Relaxed structures: Pnnm RuP2(101) on R-3m LiCoO2(10-14)

1 cell of RuP2(101) on 2 of LiCoO2(10-14), with [010] along [1-210]; the film is strained by −3.8% and −4.8% in the plane and +1.1% along its normal. The learned potential PET-MAD placed the film on the substrate, for up to three pairs of terminations. DFT then relaxed up to 6 Å on each side of the interface, with the rest of the substrate held and the rest of the film rigid, and the same atoms of each slab alone.

The interface (18 Co, 18 Li, 36 O, 36 P and 18 Ru atoms), relaxed in r2SCAN+rVV10:
126
Lattice="5.6061 0 0 0 5.641 0 0 0 53.76" pbc="T T F"
Li 0.001 0.209 7.257
Li 2.804 0.209 7.257
O 1.403 1.705 7.258
O 4.207 1.705 7.258
Co 0.001 2.945 7.362
Co 2.804 2.945 7.362
O 1.403 4.269 7.376
O 4.206 4.269 7.376
O 0 3.083 9.188
O 2.803 3.083 9.188
Li 1.399 1.497 9.265
Li 4.202 1.497 9.265
Co 1.402 4.366 9.296
Co 4.205 4.366 9.296
O 0.001 0.011 9.391
O 2.804 0.011 9.391
O 1.401 4.445 11.222
O 4.205 4.445 11.222
Co 0 0.104 11.299
Co 2.803 0.104 11.299
Li 0 2.925 11.299
Li 2.803 2.925 11.299
O 1.401 1.405 11.376
O 4.205 1.405 11.376
O 0 0.197 13.21
O 2.803 0.197 13.21
Co 1.401 1.497 13.287
Co 4.205 1.497 13.287
Li 1.401 4.318 13.287
Li 4.205 4.318 13.287
O 0 2.798 13.364
O 2.803 2.798 13.364
O 1.401 1.59 15.198
O 4.205 1.59 15.198
Li 0 0.07 15.275
Li 2.803 0.07 15.275
Co 0 2.89 15.275
Co 2.803 2.89 15.275
O 1.401 4.191 15.352
O 4.205 4.191 15.352
O 0 2.983 17.187
O 2.803 2.983 17.187
Li 1.401 1.462 17.264
Li 4.205 1.462 17.264
Co 1.401 4.283 17.264
Co 4.205 4.283 17.264
O 0 5.584 17.34
O 2.803 5.584 17.34
Co 0.002 0.034 19.249
Co 2.806 0.034 19.25
Li 0.003 2.838 19.247
Li 2.804 2.836 19.237
O 1.403 4.376 19.171
O 4.206 4.375 19.172
O 1.405 1.331 19.312
O 4.207 1.333 19.324
O 0.002 0.124 21.162
O 2.809 0.121 21.164
Co 1.408 1.437 21.243
Co 4.205 1.435 21.244
Li 1.407 4.198 21.18
Li 4.209 4.177 21.218
O 0.01 2.736 21.353
O 2.807 2.736 21.358
O 1.396 1.443 23.095
O 4.182 1.438 23.117
Li 5.516 5.558 23.14
Li 2.876 5.576 23.193
Co 2.803 2.699 23.39
Co 5.569 2.671 23.391
O 4.227 4.005 23.535
O 1.419 4.081 23.559
P 1.363 4.584 25.199
P 0.01 1.811 25.459
Ru 4.863 3.938 25.743
Ru 2.052 1.039 25.839
P 2.752 3.173 26.07
P 4.161 0.411 26.176
P 5.601 3.229 27.828
P 1.405 0.383 27.874
Ru 2.099 2.547 28.322
Ru 4.89 5.354 28.306
P 4.2 1.865 28.764
P 2.797 4.667 28.769
P 1.407 1.764 30.422
P 5.592 4.579 30.414
Ru 4.899 1.079 30.866
Ru 2.096 3.898 30.868
P 2.791 0.385 31.31
P 4.209 3.219 31.317
P 5.592 0.306 32.957
P 1.407 3.132 32.965
Ru 4.899 2.447 33.41
Ru 2.096 5.266 33.411
P 2.791 1.754 33.853
P 4.209 4.587 33.86
P 5.592 1.674 35.5
P 1.407 4.5 35.508
Ru 2.096 0.993 35.954
Ru 4.899 3.816 35.953
P 4.209 0.314 36.403
P 2.791 3.122 36.396
P 5.592 3.043 38.043
P 1.407 0.228 38.051
Ru 2.096 2.362 38.497
Ru 4.899 5.184 38.496
P 4.209 1.683 38.946
P 2.791 4.49 38.939
P 1.407 1.596 40.594
P 5.592 4.411 40.587
Ru 4.899 0.911 41.039
Ru 2.096 3.73 41.04
P 2.791 0.218 41.482
P 4.209 3.051 41.489
P 5.595 0.166 43.135
P 1.4 2.985 43.136
Ru 4.903 2.29 43.549
Ru 2.091 5.108 43.548
P 2.795 1.602 44.011
P 4.201 4.426 44.012
P 0.008 1.608 45.851
P 1.387 4.427 45.853
Ru 2.146 0.904 46.002
Ru 4.853 3.728 46.002
P 4.2 0.162 46.567
P 2.804 2.978 46.566

The strained slab of Pnnm RuP2(101) alone (36 P and 18 Ru atoms), relaxed in r2SCAN+rVV10:
54
Lattice="5.6061 0 0 0 5.641 0 0 0 34.56" pbc="T T F"
P 5.59 1.757 6.533
P 1.452 4.577 6.529
Ru 2.067 1.008 7.139
Ru 4.975 3.83 7.14
P 4.229 0.355 7.413
P 2.813 3.174 7.411
P 1.434 0.361 9.162
P 0.003 3.18 9.161
Ru 2.121 2.514 9.659
Ru 4.923 5.334 9.659
P 4.216 1.817 10.087
P 2.828 4.637 10.085
P 1.432 1.735 11.749
P 0.011 4.55 11.742
Ru 4.925 1.05 12.194
Ru 2.122 3.869 12.195
P 2.816 0.356 12.637
P 4.235 3.189 12.644
P 0.011 0.277 14.285
P 1.432 3.103 14.292
Ru 4.925 2.418 14.737
Ru 2.122 5.237 14.738
P 2.816 1.725 15.18
P 4.235 4.558 15.187
P 0.011 1.645 16.828
P 1.432 4.471 16.835
Ru 2.122 0.964 17.281
Ru 4.925 3.787 17.28
P 4.235 0.285 17.73
P 2.816 3.093 17.724
P 1.432 0.199 19.378
P 0.011 3.014 19.371
Ru 2.122 2.333 19.824
Ru 4.925 5.155 19.823
P 4.235 1.654 20.273
P 2.816 4.462 20.267
P 1.432 1.567 21.921
P 0.011 4.382 21.914
Ru 4.925 0.882 22.366
Ru 2.122 3.701 22.367
P 2.816 0.189 22.81
P 4.235 3.022 22.816
P 0.014 0.137 24.462
P 1.425 2.956 24.464
Ru 4.928 2.261 24.876
Ru 2.117 5.079 24.875
P 2.821 1.573 25.339
P 4.226 4.397 25.34
P 0.033 1.579 27.179
P 1.413 4.398 27.181
Ru 2.172 0.875 27.329
Ru 4.878 3.699 27.33
P 4.225 0.133 27.895
P 2.829 2.949 27.894
